Relaxed surfaces of Ni7Cu2 (P-3m1)

Miller indices refer to the conventional cell with roughly a = 2.5 Å, c = 18.2 Å. A slab's termination, or an adsorbate's site, needn't be the most stable one. Unless it was free, the lattice is the bulk crystal's, which may come from another functional.

A (10-13) slab (12 Cu and 42 Ni atoms, net moment 30.6 μB), relaxed in r2SCAN with the first 24 atoms held:
54
Lattice="2.4702 0 0 1.2351 19.3149 0 0 0 26.9003" pbc="T T F"
Ni 1.235 0.233 11.105
Cu 2.47 6.655 11.1
Ni 1.235 13.167 11.126
Ni 2.47 4.236 11.76
Ni 1.235 10.814 11.809
Ni 2.47 17.182 11.784
Ni 2.47 1.883 12.443
Cu 1.235 8.395 12.469
Ni 2.47 14.818 12.463
Cu 1.235 5.944 13.118
Ni 2.47 12.457 13.144
Ni 1.235 18.837 13.123
Ni 1.235 3.525 13.777
Ni 2.47 10.104 13.827
Ni 1.235 16.472 13.802
Ni 1.235 1.172 14.46
Cu 2.47 7.684 14.487
Ni 1.235 14.107 14.481
Cu 2.47 5.233 15.135
Ni 2.47 18.126 15.141
Ni 1.235 11.746 15.161
Ni 2.47 2.814 15.795
Ni 1.235 9.393 15.844
Ni 2.47 15.761 15.82
Ni 1.235 1.647 7.22
Ni 2.47 18.597 7.838
Ni 1.235 12.256 7.917
Cu 1.235 9.819 8.403
Ni 2.47 3.302 8.456
Ni 2.47 16.261 8.507
Ni 2.47 0.937 9.115
Cu 1.235 7.374 9.055
Ni 2.47 13.912 9.078
Ni 1.235 4.955 9.732
Ni 2.47 11.501 9.788
Ni 1.235 17.887 9.779
Cu 2.47 9.088 10.413
Ni 1.235 15.515 10.441
Ni 1.235 2.601 10.453
Ni 2.47 0.457 16.455
Cu 1.235 6.974 16.548
Ni 2.47 13.409 16.494
Cu 1.235 4.534 17.195
Ni 2.47 11.05 17.158
Ni 1.235 17.39 17.169
Ni 1.235 2.123 17.81
Ni 1.235 15.034 17.766
Ni 2.47 8.677 17.893
Ni 1.235 12.7 18.439
Ni 2.47 19.037 18.433
Cu 2.47 6.239 18.574
Ni 1.235 10.346 19.063
Cu 2.47 3.792 19.202
Ni 2.47 1.343 19.672

A (10-11) slab (10 Cu and 35 Ni atoms, net moment 25.9 μB), relaxed in r2SCAN with the first 20 atoms held:
45
Lattice="2.4702 0 0 1.2351 18.3427 0 0 0 26.1622" pbc="T T F"
Ni 1.235 1.409 10.836
Ni 1.235 15.686 11.077
Ni 2.47 11.637 11.319
Cu 1.235 7.424 11.542
Ni 2.47 3.313 11.778
Ni 2.47 17.594 12.019
Ni 1.235 13.533 12.26
Cu 2.47 9.422 12.495
Ni 1.235 5.209 12.718
Ni 2.47 1.16 12.961
Ni 2.47 15.437 13.201
Ni 1.235 11.388 13.444
Cu 2.47 7.174 13.667
Ni 1.235 3.064 13.902
Ni 1.235 17.345 14.143
Ni 2.47 13.283 14.384
Cu 1.235 9.173 14.62
Ni 2.47 4.959 14.843
Ni 1.235 0.91 15.085
Ni 1.235 15.187 15.326
Ni 2.47 12.203 7.212
Ni 2.47 18.14 7.918
Ni 1.235 14.057 8.064
Cu 2.47 9.919 8.217
Ni 2.47 1.68 8.753
Ni 2.47 15.935 8.936
Ni 1.235 11.857 9.201
Cu 2.47 7.675 9.39
Ni 1.235 3.567 9.691
Ni 1.235 17.822 9.919
Ni 2.47 13.784 10.157
Cu 1.235 9.647 10.338
Ni 2.47 5.46 10.58
Ni 2.47 11.134 15.581
Cu 1.235 6.952 15.826
Ni 2.47 2.819 16.011
Ni 2.47 17.097 16.284
Ni 1.235 13.012 16.478
Cu 2.47 8.921 16.774
Ni 1.235 4.747 16.96
Ni 2.47 0.652 17.167
Ni 2.47 14.895 17.328
Cu 2.47 6.677 17.949
Ni 1.235 2.519 18.096
Ni 2.47 4.377 18.938

A (01-17) slab (14 Cu and 49 Ni atoms, net moment 35.4 μB), relaxed in r2SCAN:
63
Lattice="2.4702 0 0 -1.2351 23.5821 0 0 0 29.8857" pbc="T T F"
Cu 1.235 6.414 7.101
Ni 0 4.434 7.864
Ni 1.235 2.508 8.61
Cu 0 7.911 8.634
Ni 0 0.551 9.363
Ni 1.235 5.882 9.449
Ni 0 22.178 10.119
Ni 0 3.898 10.208
Cu 1.235 9.316 10.254
Ni 1.235 20.217 10.856
Ni 1.235 1.922 10.965
Ni 0 7.292 11.046
Ni 0 18.261 11.583
Ni 1.235 23.526 11.727
Ni 1.235 5.302 11.795
Cu 0 10.737 11.875
Ni 1.235 16.32 12.283
Ni 0 21.549 12.483
Ni 0 3.315 12.578
Ni 1.235 8.7 12.657
Cu 0 14.236 12.847
Ni 1.235 19.567 13.226
Ni 1.235 1.322 13.335
Ni 0 6.705 13.413
Cu 1.235 12.155 13.49
Ni 0 17.578 13.95
Ni 1.235 22.911 14.104
Ni 1.235 4.716 14.173
Ni 0 10.093 14.284
Cu 1.235 15.542 14.635
Ni 0 2.717 14.943
Ni 0 20.914 14.858
Ni 1.235 8.102 15.028
Cu 0 13.474 15.251
Ni 1.235 18.922 15.602
Ni 1.235 0.717 15.713
Ni 0 6.105 15.781
Ni 1.235 11.438 15.935
Cu 0 16.861 16.396
Ni 1.235 22.31 16.473
Ni 1.235 4.112 16.551
Ni 0 9.449 16.659
Cu 1.235 14.78 17.039
Ni 0 20.316 17.229
Ni 0 2.119 17.307
Ni 1.235 7.466 17.403
Ni 0 12.696 17.602
Cu 1.235 18.279 18.011
Ni 1.235 0.132 18.09
Ni 0 5.489 18.159
Ni 1.235 10.755 18.302
Ni 1.235 21.724 18.84
Ni 1.235 3.511 18.92
Ni 0 8.799 19.029
Cu 0 19.699 19.631
Ni 0 1.535 19.678
Ni 1.235 6.838 19.767
Ni 0 23.134 20.436
Ni 0 4.883 20.523
Ni 1.235 2.926 21.276
Cu 1.235 21.105 21.252
Ni 0 1 22.022
Cu 0 22.602 22.785

A (10-13) slab (12 Cu and 42 Ni atoms, net moment 30.4 μB), relaxed in r2SCAN:
54
Lattice="2.4702 0 0 1.2351 19.3149 0 0 0 25.5975" pbc="T T F"
Cu 1.235 7.324 7.06
Ni 2.47 0.924 7.241
Ni 2.47 13.898 7.242
Ni 1.235 4.917 7.797
Ni 2.47 11.572 7.832
Ni 1.235 17.91 7.862
Cu 2.47 9.131 8.268
Ni 1.235 2.609 8.399
Ni 1.235 15.573 8.41
Cu 2.47 6.667 9.046
Ni 1.235 0.235 9.158
Ni 1.235 13.176 9.153
Ni 2.47 4.24 9.743
Ni 1.235 10.768 9.743
Ni 2.47 17.176 9.794
Cu 1.235 8.397 10.392
Ni 2.47 1.903 10.458
Ni 2.47 14.835 10.453
Cu 1.235 5.957 11.094
Ni 2.47 12.427 11.124
Ni 1.235 18.845 11.153
Ni 1.235 3.546 11.776
Ni 2.47 10.082 11.789
Ni 1.235 16.482 11.806
Ni 1.235 14.096 12.439
Ni 1.235 1.194 12.463
Cu 2.47 7.681 12.454
Cu 2.47 5.237 13.143
Ni 1.235 11.724 13.134
Ni 2.47 18.136 13.158
Ni 2.47 2.836 13.809
Ni 1.235 9.371 13.822
Ni 2.47 15.75 13.791
Ni 2.47 13.388 14.445
Ni 2.47 0.491 14.473
Cu 1.235 6.961 14.504
Ni 2.47 11.015 15.14
Ni 1.235 17.397 15.145
Cu 1.235 4.521 15.206
Ni 1.235 15.057 15.803
Ni 1.235 2.15 15.854
Ni 2.47 8.678 15.854
Ni 1.235 12.683 16.439
Ni 2.47 19.057 16.444
Cu 2.47 6.25 16.551
Ni 1.235 10.308 17.199
Ni 2.47 16.659 17.187
Cu 2.47 3.786 17.329
Ni 2.47 14.323 17.736
Ni 2.47 1.346 17.765
Ni 1.235 8 17.801
Ni 2.47 11.993 18.357
Ni 1.235 18.335 18.355
Cu 1.235 5.594 18.537

A (10-11) slab (10 Cu and 35 Ni atoms, net moment 25.9 μB), relaxed in r2SCAN:
45
Lattice="2.4702 0 0 1.2351 18.3427 0 0 0 24.5226" pbc="T T F"
Ni 2.47 15.978 7.24
Ni 1.235 11.948 7.437
Cu 2.47 7.65 7.53
Ni 1.235 3.58 7.891
Ni 1.235 17.854 8.073
Ni 2.47 13.794 8.249
Cu 1.235 9.656 8.352
Ni 2.47 5.45 8.684
Ni 1.235 1.407 8.932
Ni 1.235 15.677 9.241
Ni 2.47 11.588 9.436
Cu 1.235 7.419 9.617
Ni 2.47 3.309 9.912
Ni 2.47 17.607 10.172
Ni 1.235 13.511 10.384
Cu 2.47 9.407 10.579
Ni 1.235 5.231 10.829
Ni 2.47 1.174 11.067
Ni 2.47 15.42 11.337
Ni 1.235 11.361 11.565
Cu 2.47 7.186 11.774
Ni 1.235 3.081 12.017
Ni 1.235 17.345 12.261
Ni 2.47 13.266 12.505
Cu 1.235 9.161 12.748
Ni 2.47 4.986 12.957
Ni 1.235 0.927 13.185
Ni 1.235 15.172 13.456
Ni 2.47 11.116 13.694
Cu 1.235 6.94 13.944
Ni 2.47 2.835 14.138
Ni 2.47 17.082 14.351
Ni 1.235 13.038 14.611
Cu 2.47 8.928 14.906
Ni 1.235 4.759 15.087
Ni 2.47 0.669 15.282
Ni 2.47 14.94 15.591
Ni 1.235 10.897 15.838
Cu 2.47 6.691 16.17
Ni 1.235 2.553 16.274
Ni 1.235 16.836 16.449
Ni 2.47 12.767 16.632
Cu 1.235 8.697 16.992
Ni 2.47 4.398 17.085
Ni 1.235 0.368 17.283

A (01-11) slab (10 Cu and 35 Ni atoms, net moment 25.7 μB), relaxed in r2SCAN:
45
Lattice="2.4702 0 0 -1.2351 18.3427 0 0 0 24.537" pbc="T T F"
Ni 1.235 14.267 7.243
Ni 0 6.008 7.431
Ni 0 16.286 7.629
Cu 1.235 8.113 7.703
Ni 1.235 18.335 8.081
Cu 0 10.255 8.175
Ni 1.235 2.059 8.517
Ni 1.235 12.352 8.719
Ni 0 4.112 8.909
Ni 0 14.418 9.259
Ni 1.235 6.193 9.442
Ni 1.235 16.51 9.728
Cu 0 8.343 9.858
Ni 1.235 0.251 10.159
Cu 1.235 10.487 10.345
Ni 0 2.335 10.607
Ni 0 12.607 10.857
Ni 1.235 4.401 11.057
Ni 1.235 14.683 11.36
Ni 0 6.471 11.546
Ni 0 16.766 11.831
Cu 1.235 8.598 12.021
Ni 0 0.499 12.269
Cu 0 10.742 12.516
Ni 1.235 2.574 12.706
Ni 1.235 12.869 12.991
Ni 0 4.658 13.178
Ni 0 14.939 13.48
Ni 1.235 6.733 13.68
Ni 1.235 17.006 13.93
Cu 0 8.853 14.192
Ni 1.235 0.747 14.378
Cu 1.235 10.998 14.679
Ni 0 2.83 14.81
Ni 0 13.148 15.095
Ni 1.235 4.923 15.278
Ni 1.235 15.228 15.628
Ni 0 6.989 15.818
Ni 0 17.282 16.02
Cu 1.235 9.085 16.362
Ni 0 1.006 16.456
Cu 0 11.227 16.834
Ni 1.235 3.055 16.908
Ni 1.235 13.333 17.106
Ni 0 5.074 17.294
